Relaxed point defects in LiZn8Al21Te40 (P-4)

Each is one defect in a periodic cell, named by the atoms that it adds and removes. Nearby atoms may have rearranged, and its site needn't be the most stable one. Unless it was free, the lattice is the bulk crystal's, which may come from another functional.

Te in place of one Li atom (Al21Te41Zn8, charge -1), relaxed in r2SCAN:
70
Lattice="0 0 11.9059 13.5371 0 0 0 13.5371 0" pbc="T T T"
Zn 8.122 2.692 0.006
Zn 10.844 8.193 0.003
Al 9.425 12.172 0.044
Al 3.795 1.259 0.133
Te 0.974 1.093 0.305
Te 6.047 2.087 1.503
Te 10.224 3.314 1.536
Te 4.773 5.945 1.531
Te 3.293 10.142 1.549
Te 11.379 12.893 1.518
Te 0.621 4.862 1.582
Te 8.74 7.544 1.551
Te 12.891 8.704 1.579
Te 7.398 11.398 1.555
Te 2.768 0.205 2.363
Al 1.343 2.497 2.679
Al 6.805 0.023 2.936
Al 9.489 5.425 2.906
Al 4.022 8.041 2.912
Al 12.083 10.851 2.903
Te 8.92 0.735 4.346
Te 12.806 1.933 4.29
Te 3.375 3.427 4.345
Te 7.332 4.692 4.326
Te 11.562 6.1 4.366
Te 1.938 7.416 4.372
Te 6.16 8.794 4.366
Te 10.023 10.091 4.393
Te 0.644 11.493 4.4
Te 4.882 12.809 4.598
Al 8.08 2.663 5.922
Zn 12.221 3.974 5.884
Al 2.689 5.408 5.878
Al 6.764 6.733 5.922
Al 10.84 8.106 5.9
Al 13.512 13.534 5.923
Zn 3.982 1.43 5.981
Zn 1.318 9.474 5.958
Zn 9.487 12.194 5.951
Al 5.458 10.741 6.066
Te 10.069 3.46 7.418
Te 1.947 0.692 7.526
Te 6.106 1.972 7.518
Te 0.734 4.68 7.471
Te 4.714 6.169 7.495
Te 8.814 7.34 7.498
Te 12.769 8.866 7.51
Te 3.409 10.032 7.518
Te 11.532 12.806 7.526
Te 7.431 11.538 7.578
Al 10.734 1.377 8.907
Al 13.523 6.766 8.913
Al 5.466 4.064 8.981
Al 8.108 9.455 9.002
Al 2.608 12.098 8.982
Te 12.809 2.408 10.065
Te 8.667 0.62 10.338
Te 3.362 3.327 10.333
Te 7.586 4.804 10.338
Te 11.376 6.16 10.311
Te 2.108 7.434 10.314
Te 10.215 10.221 10.335
Te 0.527 11.346 10.291
Te 5.975 8.739 10.351
Te 4.701 12.919 10.372
Al 1.298 9.449 11.824
Al 12.167 4.186 11.858
Zn 2.65 5.361 11.867
Al 6.758 6.755 11.903
Zn 5.324 10.854 11.895

Te in place of one Li atom (Al21Te41Zn8, charge -3), loosely relaxed in r2SCAN:
70
Lattice="0 0 11.9059 13.5371 0 0 0 13.5371 0" pbc="T T T"
Al 3.983 1.312 0.043
Al 6.784 6.791 0.012
Zn 5.468 10.918 0.024
Zn 2.658 5.347 0.05
Te 1.936 0.602 1.419
Te 6.012 2.127 1.53
Te 10.21 3.228 1.478
Te 12.952 8.696 1.49
Te 3.364 10.244 1.534
Te 7.556 11.524 1.535
Te 0.592 4.826 1.607
Te 4.794 6.003 1.565
Te 8.785 7.527 1.559
Te 11.163 12.744 2.692
Al 1.384 2.643 2.88
Al 9.554 5.369 2.885
Al 4.067 8.135 2.903
Al 6.722 0.043 2.961
Al 12.254 10.556 3.218
Te 3.478 3.43 4.306
Te 1.977 7.457 4.326
Te 6.185 8.877 4.343
Te 4.616 12.784 4.342
Te 12.899 1.964 4.433
Te 7.379 4.765 4.359
Te 11.618 5.961 4.435
Te 8.662 0.904 4.468
Te 10.127 9.75 4.548
Te 0.87 11.406 4.492
Zn 10.373 12.41 5.185
Al 2.713 5.444 5.809
Zn 3.983 1.348 5.872
Al 6.798 6.815 5.906
Zn 12.206 3.911 6.048
Al 5.447 10.887 5.995
Al 0.049 13.453 5.967
Al 8.067 2.821 6.073
Al 10.881 7.862 6.083
Zn 1.42 9.418 6.082
Te 0.839 4.682 7.45
Te 4.713 6.202 7.443
Te 7.512 11.507 7.369
Te 2.036 0.675 7.524
Te 5.99 2.062 7.466
Te 11.578 12.789 7.481
Te 10.12 3.362 7.582
Te 8.761 7.24 7.614
Te 12.838 8.774 7.593
Te 3.54 10.003 7.556
Al 8.03 9.497 8.906
Al 5.389 4.098 8.981
Al 0.037 6.685 8.991
Al 2.714 12.081 8.961
Al 10.889 1.243 9.266
Te 13.122 2.671 9.907
Te 8.302 0.721 9.996
Te 3.299 3.34 10.349
Te 10.099 10.261 10.284
Te 0.668 11.389 10.317
Te 4.808 12.921 10.316
Te 7.505 4.799 10.37
Te 11.405 6.168 10.374
Te 2.166 7.392 10.355
Te 5.975 8.765 10.388
Te 11.619 0.125 11.558
Al 9.367 12.471 11.676
Zn 8.098 2.592 11.816
Al 12.208 4.085 11.807
Al 1.409 9.468 11.813
Zn 10.824 8.282 11.857

Te in place of one Li atom (Al21Te41Zn8, charge +2, atomic moments summing to 0.6 μB), relaxed in r2SCAN:
70
Lattice="0 0 11.9059 13.5371 0 0 0 13.5371 0" pbc="T T T"
Al 4.095 1.363 0.001
Al 12.141 4.194 0.043
Al 1.406 9.343 0.039
Al 9.35 12.16 0.01
Te 2.183 0.579 1.639
Te 6.067 2.13 1.573
Te 10.191 3.307 1.577
Te 0.647 4.809 1.579
Te 4.784 5.972 1.553
Te 8.731 7.553 1.552
Te 12.878 8.729 1.563
Te 3.323 10.217 1.594
Te 7.402 11.392 1.585
Te 11.16 12.916 1.823
Al 9.487 5.453 2.932
Al 4.031 8.067 2.94
Al 6.74 0 2.964
Al 1.369 2.697 2.986
Al 12.174 10.77 3.061
Te 11.587 6.129 4.348
Te 8.849 0.721 4.386
Te 12.786 1.972 4.375
Te 3.484 3.426 4.386
Te 7.349 4.719 4.369
Te 1.934 7.402 4.371
Te 6.17 8.819 4.365
Te 10.033 10.1 4.423
Te 0.754 11.557 4.387
Te 4.632 12.816 4.371
Zn 12.174 4.052 5.913
Al 2.682 5.407 5.909
Al 10.826 8.088 5.917
Zn 1.344 9.475 5.941
Al 5.421 10.849 5.944
Al 13.535 0.001 5.958
Zn 4.043 1.353 5.962
Al 8.09 2.696 5.958
Al 6.754 6.769 5.953
Zn 9.483 12.197 5.987
Te 1.981 0.74 7.536
Te 6.126 1.925 7.524
Te 10.07 3.521 7.462
Te 0.713 4.659 7.496
Te 4.695 6.152 7.515
Te 8.81 7.367 7.528
Te 12.783 8.853 7.489
Te 3.459 10.025 7.477
Te 7.39 11.605 7.521
Te 11.558 12.809 7.549
Al 10.793 1.424 8.864
Al 13.528 6.765 8.92
Al 2.804 12.16 8.861
Al 5.447 4.021 8.957
Al 8.075 9.516 8.958
Te 12.923 2.423 10.128
Te 0.712 11.09 10.091
Te 3.305 3.314 10.316
Te 7.544 4.794 10.334
Te 11.393 6.12 10.327
Te 2.132 7.412 10.32
Te 5.978 8.746 10.334
Te 10.218 10.24 10.329
Te 4.834 12.899 10.344
Te 8.752 0.665 10.35
Te 13.054 13.376 11.555
Zn 8.123 2.726 11.902
Zn 2.711 5.357 11.901
Al 6.754 6.767 11.897
Zn 10.797 8.175 11.901
Zn 5.36 10.811 11.896

Te in place of one Li atom (Al21Te41Zn8, charge -2, atomic moments summing to 0.5 μB), loosely relaxed in r2SCAN:
70
Lattice="0 0 11.9059 13.5371 0 0 0 13.5371 0" pbc="T T T"
Al 4.003 1.309 0.032
Zn 2.67 5.351 0.027
Zn 5.438 10.904 0.02
Te 1.994 0.571 1.443
Te 6.015 2.134 1.537
Te 10.207 3.276 1.505
Te 8.764 7.555 1.545
Te 12.979 8.635 1.491
Te 7.516 11.514 1.518
Te 0.596 4.776 1.568
Te 4.789 5.993 1.558
Te 3.356 10.225 1.55
Te 11.076 12.647 2.518
Al 6.695 0.017 2.937
Al 1.385 2.609 2.877
Al 9.521 5.418 2.891
Al 4.059 8.113 2.919
Al 12.271 10.513 3.169
Te 3.458 3.415 4.33
Te 8.684 0.922 4.383
Te 12.861 1.929 4.394
Te 7.354 4.78 4.367
Te 11.598 6.01 4.42
Te 1.971 7.424 4.355
Te 6.18 8.863 4.364
Te 4.616 12.775 4.359
Te 10.123 9.787 4.51
Te 0.84 11.426 4.463
Zn 10.184 12.395 5.227
Zn 4 1.333 5.893
Al 2.705 5.412 5.851
Al 6.792 6.821 5.946
Al 8.036 2.799 6.032
Zn 12.176 3.923 5.977
Al 5.467 10.885 6.008
Al 0.058 13.47 5.965
Al 10.872 7.906 6.09
Zn 1.416 9.429 6.058
Te 7.544 11.543 7.369
Te 2.034 0.67 7.529
Te 6.023 2.004 7.493
Te 10.085 3.389 7.521
Te 0.772 4.683 7.457
Te 4.707 6.174 7.474
Te 3.534 10.005 7.542
Te 11.561 12.769 7.456
Te 8.774 7.298 7.64
Te 12.832 8.826 7.586
Al 5.398 4.062 8.983
Al 0.028 6.73 8.968
Al 8.08 9.569 8.959
Al 2.729 12.076 8.965
Al 10.821 1.269 9.102
Te 13.026 2.542 9.899
Te 8.422 0.689 10.127
Te 3.289 3.324 10.338
Te 11.403 6.16 10.343
Te 2.17 7.394 10.33
Te 0.684 11.381 10.32
Te 4.832 12.918 10.31
Te 7.51 4.797 10.361
Te 5.993 8.78 10.368
Te 10.178 10.312 10.351
Te 11.83 0.284 11.731
Al 12.177 4.093 11.799
Al 1.42 9.453 11.812
Zn 8.104 2.641 11.855
Al 6.769 6.795 11.904
Zn 10.833 8.264 11.872
Al 9.549 12.491 11.865

Te in place of one Zn atom (Al21LiTe41Zn7, charge +1, atomic moments summing to 0.6 μB), relaxed in r2SCAN:
70
Lattice="0 0 11.9059 13.5371 0 0 0 13.5371 0" pbc="T T T"
Al 4.113 1.325 0.032
Zn 8.146 2.684 0.036
Al 1.355 9.502 -0.001
Zn 5.381 10.853 -0.001
Al 9.449 12.17 0.062
Te 8.734 7.584 1.522
Te 2.161 0.578 1.563
Te 6.079 2.131 1.592
Te 10.219 3.343 1.57
Te 0.63 4.818 1.552
Te 4.793 5.982 1.554
Te 12.891 8.71 1.563
Te 3.339 10.238 1.589
Te 7.439 11.407 1.588
Te 11.425 12.911 1.571
Al 1.455 2.691 2.856
Al 9.5 5.491 2.897
Al 4.048 8.095 2.92
Al 12.143 10.833 2.947
Al 6.758 0.001 2.969
Te 12.819 1.719 4.134
Te 11.599 6.251 4.279
Te 0.756 11.48 4.349
Te 8.869 0.765 4.365
Te 3.464 3.419 4.402
Te 7.376 4.75 4.362
Te 1.957 7.399 4.36
Te 6.171 8.841 4.379
Te 10.045 10.151 4.398
Te 4.65 12.793 4.374
Zn 3.973 1.299 5.946
Al 7.979 2.663 5.93
Al 2.805 5.471 5.894
Al 6.82 6.804 5.944
Al 10.847 8.17 5.905
Al 0.013 13.419 5.94
Zn 1.368 9.466 5.951
Al 5.413 10.86 5.981
Zn 9.47 12.231 5.954
Te 12.359 3.6 6.258
Te 1.933 0.72 7.525
Te 6.043 1.92 7.516
Te 4.789 6.193 7.52
Te 8.857 7.398 7.523
Te 12.814 8.894 7.501
Te 3.44 10.058 7.508
Te 7.403 11.608 7.522
Te 11.514 12.849 7.515
Te 9.774 3.474 7.677
Te 1.105 4.766 7.77
Al 10.771 1.37 9.01
Al 5.443 4.027 8.97
Al 0.032 6.868 8.989
Al 8.098 9.531 8.972
Al 2.674 12.136 8.96
Te 12.889 2.183 10.258
Te 11.431 6.109 10.311
Te 5.985 8.767 10.331
Te 10.229 10.238 10.326
Te 0.593 11.394 10.311
Te 4.819 12.898 10.313
Te 8.674 0.605 10.391
Te 3.345 3.315 10.373
Te 7.54 4.775 10.366
Te 2.158 7.51 10.377
Li 0.008 0.031 11.852
Al 12.177 4.096 11.855
Zn 2.701 5.405 11.901
Al 6.753 6.789 11.889
Zn 10.834 8.176 11.878

Te in place of one Al atom (Al20LiTe41Zn8, charge +3), relaxed in r2SCAN:
70
Lattice="0 0 11.9059 13.5371 0 0 0 13.5371 0" pbc="T T T"
Al 9.452 12.148 0.04
Te 0.49 5.254 1.486
Te 12.935 8.581 1.455
Te 3.327 10.256 1.53
Te 11.515 12.7 1.549
Te 2.253 0.41 1.577
Te 6.112 2.152 1.59
Te 10.229 3.322 1.561
Te 4.756 6.03 1.552
Te 8.741 7.551 1.56
Te 7.469 11.398 1.589
Al 6.842 0.017 2.942
Te 1.346 2.705 2.925
Al 9.472 5.437 2.925
Al 4.039 8.137 2.949
Al 12.188 10.688 3.045
Te 8.966 0.729 4.423
Te 12.536 1.828 4.431
Te 7.354 4.69 4.423
Te 11.549 6.091 4.409
Te 1.947 7.443 4.385
Te 6.185 8.833 4.377
Te 10.048 10.055 4.411
Te 0.778 11.515 4.372
Te 4.75 12.825 4.383
Te 3.638 3.467 4.465
Zn 4.058 1.273 6.016
Al 8.127 2.671 6.022
Zn 12.121 4.028 5.996
Al 2.66 5.48 5.955
Al 6.761 6.784 5.959
Al 10.831 8.094 5.956
Zn 1.367 9.5 5.991
Al 5.449 10.849 5.984
Zn 9.52 12.143 5.995
Al 13.519 13.42 6.004
Te 1.955 0.754 7.519
Te 0.726 4.615 7.495
Te 4.709 6.152 7.525
Te 8.801 7.363 7.539
Te 12.795 8.899 7.51
Te 3.468 10.065 7.508
Te 7.419 11.607 7.539
Te 6.119 1.932 7.564
Te 10.08 3.459 7.572
Te 11.536 12.788 7.592
Al 13.518 6.776 8.873
Al 2.686 12.148 8.924
Al 10.858 1.39 9.033
Al 5.427 4.031 9.012
Al 8.092 9.512 8.973
Te 11.356 6.124 10.226
Te 2.142 7.476 10.219
Te 12.964 2.216 10.34
Te 5.984 8.761 10.343
Te 10.241 10.219 10.31
Te 0.608 11.412 10.306
Te 4.809 12.917 10.328
Te 8.733 0.618 10.384
Te 3.259 3.336 10.362
Te 7.539 4.794 10.355
Al 12.103 4.177 11.806
Zn 10.782 8.132 11.844
Al 1.401 9.45 11.8
Li 0.002 0.056 11.864
Al 4.165 1.385 11.9
Zn 8.166 2.714 11.902
Zn 2.697 5.483 11.856
Al 6.761 6.785 11.902
Zn 5.422 10.856 11.891

Te in place of one Al atom (Al20LiTe41Zn8, charge +2, atomic moments summing to 0.6 μB), relaxed in r2SCAN:
70
Lattice="0 0 11.9059 13.5371 0 0 0 13.5371 0" pbc="T T T"
Zn 8.163 2.697 0.003
Al 6.774 6.777 0.001
Zn 5.415 10.836 0.001
Al 9.46 12.171 0.043
Te 0.526 5.106 1.425
Te 2.216 0.419 1.512
Te 12.919 8.672 1.518
Te 3.325 10.231 1.542
Te 6.098 2.133 1.586
Te 10.226 3.316 1.567
Te 4.772 6.005 1.551
Te 8.752 7.553 1.56
Te 7.464 11.401 1.584
Te 11.424 12.856 1.597
Al 9.498 5.444 2.924
Al 4.037 8.113 2.94
Te 1.365 2.693 2.952
Al 12.154 10.786 2.977
Al 6.805 13.535 2.962
Te 8.911 0.734 4.415
Te 7.371 4.707 4.408
Te 11.579 6.106 4.394
Te 1.95 7.411 4.377
Te 6.177 8.83 4.376
Te 10.055 10.079 4.401
Te 0.744 11.533 4.367
Te 4.698 12.807 4.383
Te 12.535 1.851 4.477
Te 3.715 3.482 4.504
Al 10.851 8.113 5.936
Zn 4.069 1.272 6.022
Al 8.123 2.679 6.008
Zn 12.147 4.053 5.998
Al 2.697 5.471 5.968
Al 6.777 6.786 5.959
Zn 1.349 9.495 5.958
Al 5.426 10.843 5.983
Zn 9.502 12.159 5.976
Al 13.523 13.434 6.017
Te 1.967 0.746 7.534
Te 0.746 4.624 7.508
Te 4.733 6.173 7.547
Te 8.823 7.371 7.53
Te 12.801 8.895 7.511
Te 3.445 10.053 7.503
Te 7.407 11.592 7.53
Te 6.138 1.932 7.566
Te 10.082 3.465 7.554
Te 11.525 12.779 7.581
Al 13.531 6.773 8.884
Al 2.691 12.14 8.935
Al 10.841 1.38 9.002
Al 5.452 4.031 9
Al 8.094 9.509 8.977
Te 12.948 2.181 10.302
Te 3.29 3.321 10.337
Te 11.382 6.132 10.266
Te 2.126 7.479 10.266
Te 5.986 8.75 10.346
Te 10.228 10.228 10.323
Te 0.617 11.423 10.316
Te 4.827 12.892 10.322
Te 8.715 0.622 10.366
Te 7.557 4.789 10.36
Al 12.099 4.119 11.785
Zn 2.728 5.444 11.839
Al 1.361 9.464 11.836
Li 13.473 0.024 11.866
Al 4.166 1.365 11.884
Zn 10.818 8.165 11.877

Li in place of one Te atom (Al21Li2Te39Zn8, charge +1), relaxed in r2SCAN:
70
Lattice="0 0 11.9059 13.5371 0 0 0 13.5371 0" pbc="T T T"
Al 3.675 1.591 0.493
Te 4.759 6.03 1.523
Te 8.736 7.576 1.542
Te 12.875 8.696 1.538
Te 3.331 10.14 1.462
Te 6.058 2.172 1.605
Te 10.185 3.32 1.555
Te 0.682 4.749 1.551
Te 7.445 11.446 1.554
Te 11.342 12.926 1.624
Al 1.794 2.544 2.571
Li 2.606 12.482 2.718
Al 6.827 0.062 2.931
Al 9.497 5.459 2.907
Al 12.073 10.804 2.909
Al 4.017 8.078 2.969
Te 13.101 1.955 4.12
Te 3.592 3.464 4.349
Te 11.599 6.128 4.333
Te 8.907 0.778 4.376
Te 7.376 4.741 4.384
Te 1.926 7.422 4.393
Te 6.141 8.845 4.397
Te 10.021 10.099 4.404
Te 0.645 11.505 4.394
Te 4.741 12.903 4.429
Zn 12.301 3.962 5.768
Al 0.02 0.075 5.89
Al 2.678 5.389 5.889
Al 10.841 8.101 5.899
Zn 9.497 12.228 5.946
Zn 4.051 1.458 6.009
Al 8.118 2.709 5.985
Al 6.753 6.768 5.971
Zn 1.359 9.469 6.005
Al 5.391 10.856 6.002
Te 10.2 3.466 7.393
Te 1.976 0.784 7.507
Te 0.734 4.627 7.472
Te 4.68 6.146 7.52
Te 8.816 7.379 7.522
Te 12.773 8.873 7.51
Te 7.386 11.633 7.521
Te 11.585 12.848 7.472
Te 6.14 1.967 7.577
Te 3.418 10.147 7.562
Al 10.863 1.41 8.927
Al 13.505 6.74 8.88
Al 8.08 9.532 8.943
Al 5.401 4.03 9.038
Al 2.642 12.248 9.015
Te 8.722 0.66 10.305
Te 12.947 2.166 10.304
Te 7.525 4.828 10.342
Te 11.406 6.07 10.323
Te 2.08 7.509 10.253
Te 5.967 8.819 10.323
Te 10.211 10.237 10.299
Te 0.538 11.444 10.317
Te 3.244 3.368 10.411
Te 4.524 13.137 10.657
Al 1.261 9.464 11.809
Li 13.325 13.525 11.832
Zn 8.113 2.716 11.88
Al 12.182 4.08 11.876
Zn 2.642 5.495 11.851
Al 6.748 6.827 11.89
Zn 10.81 8.156 11.855
Zn 5.403 10.951 11.852
Al 9.446 12.206 11.897

Li in place of one Te atom (Al21Li2Te39Zn8, charge +3), relaxed in r2SCAN:
70
Lattice="0 0 11.9059 13.5371 0 0 0 13.5371 0" pbc="T T T"
Al 9.455 12.205 0.008
Te 3.368 10.102 1.435
Te 0.626 4.82 1.46
Te 6.053 2.155 1.575
Te 10.188 3.321 1.599
Te 4.818 5.979 1.569
Te 8.747 7.584 1.551
Te 12.894 8.713 1.563
Te 7.472 11.419 1.575
Te 11.346 12.961 1.628
Al 6.844 0.018 2.935
Al 9.488 5.48 2.921
Al 12.055 10.824 2.897
Li 2.653 12.234 2.908
Al 4.042 8.058 2.97
Al 1.089 3.264 3.421
Te 6.177 8.859 4.342
Te 8.907 0.776 4.371
Te 12.656 1.984 4.396
Te 3.456 3.484 4.398
Te 7.356 4.737 4.373
Te 11.582 6.148 4.364
Te 1.908 7.427 4.351
Te 10.019 10.1 4.394
Te 0.569 11.549 4.453
Te 4.756 12.92 4.451
Al 6.794 6.811 5.928
Al 10.85 8.137 5.918
Zn 9.49 12.206 5.933
Al 13.478 0.046 6.028
Zn 3.999 1.429 6.04
Al 8.122 2.717 5.957
Zn 12.117 4.119 6
Al 2.673 5.506 5.962
Zn 1.307 9.455 5.975
Al 5.423 10.831 5.981
Te 1.952 0.773 7.549
Te 6.121 2.006 7.517
Te 10.049 3.528 7.531
Te 0.732 4.657 7.515
Te 4.72 6.254 7.499
Te 8.832 7.377 7.514
Te 12.778 8.888 7.538
Te 3.418 10.061 7.468
Te 7.409 11.609 7.501
Te 11.502 12.827 7.562
Al 10.813 1.438 8.946
Al 5.482 4.131 8.903
Al 13.503 6.759 8.923
Al 8.11 9.522 8.946
Al 2.647 12.142 8.878
Te 8.695 0.666 10.345
Te 12.917 2.209 10.279
Te 3.336 3.347 10.262
Te 7.565 4.834 10.325
Te 11.375 6.111 10.32
Te 2.115 7.424 10.296
Te 5.997 8.738 10.304
Te 10.226 10.243 10.318
Te 0.634 11.379 10.297
Te 4.837 12.775 10.255
Al 4.709 1.49 11.412
Li 13.085 13.425 11.59
Al 12.082 4.089 11.844
Al 1.293 9.405 11.82
Zn 8.189 2.762 11.876
Zn 2.783 5.424 11.898
Al 6.785 6.794 11.901
Zn 10.826 8.178 11.883
Zn 5.497 10.779 11.89

Li in place of one Te atom (Al21Li2Te39Zn8, charge -1), relaxed in r2SCAN:
70
Lattice="0 0 11.9059 13.5371 0 0 0 13.5371 0" pbc="T T T"
Al 4.062 1.372 0.026
Al 6.707 6.824 0.049
Zn 5.35 10.858 0.034
Te 11.344 12.926 1.411
Te 0.635 4.822 1.54
Te 12.877 8.784 1.536
Te 7.443 11.436 1.542
Te 2.131 0.624 1.58
Te 6.078 2.155 1.571
Te 10.166 3.32 1.573
Te 4.788 5.972 1.627
Te 8.744 7.537 1.559
Te 3.345 10.168 1.644
Al 1.41 2.709 2.943
Al 12.151 10.944 2.883
Al 6.756 0.018 2.953
Al 9.501 5.446 2.997
Al 4.172 8.086 3.086
Te 11.71 6.158 4.223
Te 12.809 1.99 4.33
Te 10.105 10.215 4.319
Te 8.823 0.8 4.395
Te 3.467 3.474 4.407
Te 2.003 7.429 4.411
Te 0.725 11.593 4.354
Te 4.64 12.848 4.361
Te 6.327 8.908 4.521
Te 7.524 5.148 4.764
Zn 12.268 4.12 5.829
Al 10.592 8.008 5.765
Al 13.526 0.022 5.943
Zn 4.019 1.374 5.939
Al 8.037 2.81 5.933
Zn 1.24 9.504 5.941
Al 2.756 5.461 6.007
Al 5.408 10.91 5.959
Zn 9.44 12.208 5.953
Al 8.04 7.58 6.373
Te 10.155 3.441 7.395
Te 12.626 8.825 7.412
Te 1.966 0.752 7.53
Te 6.11 1.966 7.512
Te 0.72 4.676 7.503
Te 4.752 6.191 7.489
Te 3.397 10.085 7.458
Te 11.532 12.816 7.515
Te 7.398 11.498 7.555
Li 9.342 5.739 8.7
Al 7.826 9.083 8.689
Al 13.526 6.821 8.848
Al 5.318 4.1 8.866
Al 2.671 12.145 8.93
Al 10.849 1.386 8.951
Te 9.974 10.062 10.153
Te 8.695 0.642 10.27
Te 12.909 2.174 10.294
Te 3.288 3.34 10.349
Te 2.098 7.475 10.297
Te 0.609 11.377 10.305
Te 4.785 12.913 10.338
Te 7.406 4.784 10.391
Te 11.471 6.153 10.396
Te 5.83 8.734 10.405
Al 9.397 12.1 11.797
Li 0.018 0.012 11.854
Zn 8.153 2.649 11.903
Al 12.161 4.055 11.899
Zn 2.708 5.43 11.89
Zn 10.782 8.272 11.897
Al 1.372 9.459 11.882

Li in place of one Te atom (Al21Li2Te39Zn8, charge -3), relaxed in r2SCAN:
70
Lattice="0 0 11.9059 13.5371 0 0 0 13.5371 0" pbc="T T T"
Al 4.085 1.37 -0.001
Al 6.706 6.853 0.012
Zn 10.814 8.302 0.022
Al 9.501 12.174 0.021
Te 10.193 3.326 1.529
Te 0.621 4.835 1.53
Te 8.75 7.505 1.549
Te 3.276 10.24 1.53
Te 2.14 0.644 1.561
Te 6.083 2.151 1.554
Te 4.749 6.004 1.576
Te 12.921 8.774 1.563
Te 7.455 11.466 1.557
Te 11.411 12.973 1.605
Al 1.395 2.721 2.931
Al 4.014 8.139 2.949
Al 6.76 0.02 2.964
Al 9.499 5.42 2.992
Al 12.138 10.882 2.974
Te 6.124 8.846 4.31
Te 8.836 0.742 4.413
Te 12.813 2.026 4.353
Te 3.456 3.473 4.387
Te 11.57 6.229 4.356
Te 1.926 7.419 4.377
Te 10.106 10.089 4.394
Te 0.736 11.585 4.39
Te 4.678 12.828 4.407
Te 7.409 4.876 4.49
Zn 12.214 4.166 5.834
Al 13.521 0.031 5.942
Zn 4.033 1.378 5.932
Al 8.045 2.775 5.889
Al 5.477 10.801 5.918
Zn 9.43 12.121 5.918
Al 2.708 5.459 5.975
Zn 1.287 9.485 5.984
Al 10.301 7.975 6.175
Al 7.54 7.334 6.372
Te 10.095 3.508 7.41
Te 4.734 6.191 7.424
Te 12.706 8.845 7.422
Te 1.979 0.757 7.516
Te 6.117 1.972 7.509
Te 0.696 4.679 7.499
Te 3.451 10.091 7.46
Te 7.538 11.153 7.5
Te 11.507 12.863 7.491
Li 9.326 6.149 8.478
Al 8.318 8.715 8.67
Al 0.012 6.857 8.842
Al 10.817 1.433 8.928
Al 5.352 4.125 8.851
Al 2.702 12.154 8.916
Te 0.589 11.438 10.236
Te 8.718 0.642 10.309
Te 12.897 2.17 10.286
Te 3.308 3.35 10.324
Te 7.454 4.831 10.331
Te 2.121 7.499 10.291
Te 10.143 10.228 10.329
Te 4.819 12.91 10.32
Te 11.476 6.183 10.366
Te 6.036 8.78 10.352
Al 1.32 9.508 11.816
Li 13.52 0.006 11.878
Zn 8.148 2.708 11.859
Al 12.162 4.094 11.854
Zn 2.7 5.442 11.871
Zn 5.397 10.804 11.896

Li in place of one Te atom (Al21Li2Te39Zn8, charge +2, atomic moments summing to 0.4 μB), loosely relaxed in r2SCAN:
70
Lattice="0 0 11.9059 13.5371 0 0 0 13.5371 0" pbc="T T T"
Al 9.436 12.199 0.011
Zn 8.139 2.747 0.068
Te 3.363 10.101 1.434
Te 0.631 4.854 1.45
Te 6.017 2.165 1.611
Te 10.208 3.336 1.609
Te 4.808 5.978 1.559
Te 8.746 7.58 1.554
Te 12.884 8.718 1.561
Te 7.457 11.41 1.574
Te 11.341 12.952 1.622
Al 6.835 0.047 2.899
Al 9.485 5.479 2.931
Al 12.054 10.825 2.901
Li 2.654 12.258 2.872
Al 4.038 8.053 2.958
Al 1.082 3.301 3.423
Te 8.889 0.758 4.384
Te 12.663 1.981 4.393
Te 3.451 3.48 4.402
Te 7.35 4.735 4.374
Te 11.576 6.147 4.376
Te 1.915 7.409 4.352
Te 6.162 8.849 4.355
Te 10.016 10.093 4.392
Te 0.575 11.552 4.444
Te 4.764 12.905 4.44
Al 6.776 6.795 5.94
Al 10.841 8.134 5.925
Zn 9.482 12.194 5.934
Al 13.486 0.049 6.034
Zn 3.992 1.401 6.026
Al 8.1 2.705 5.961
Zn 12.102 4.103 6.002
Al 2.691 5.496 5.981
Zn 1.316 9.445 5.961
Al 5.407 10.828 5.988
Te 6.095 1.995 7.514
Te 10.033 3.515 7.538
Te 0.72 4.652 7.508
Te 4.732 6.215 7.525
Te 8.823 7.374 7.517
Te 12.78 8.883 7.529
Te 3.4 10.048 7.467
Te 7.409 11.598 7.496
Te 1.952 0.758 7.557
Te 11.499 12.826 7.559
Al 13.503 6.756 8.921
Al 8.091 9.516 8.95
Al 2.663 12.132 8.913
Al 10.8 1.428 8.961
Al 5.414 4.063 8.998
Te 12.907 2.207 10.284
Te 3.254 3.332 10.293
Te 11.372 6.109 10.319
Te 2.101 7.444 10.295
Te 5.991 8.733 10.316
Te 10.213 10.241 10.316
Te 0.605 11.397 10.305
Te 4.8 12.766 10.258
Te 8.689 0.677 10.374
Te 7.548 4.804 10.359
Al 5.244 1.702 11.024
Li 13.174 13.47 11.667
Al 1.282 9.423 11.817
Al 12.094 4.098 11.854
Zn 2.79 5.41 11.856
Al 6.786 6.786 11.897
Zn 10.818 8.177 11.879
Zn 5.475 10.821 11.859
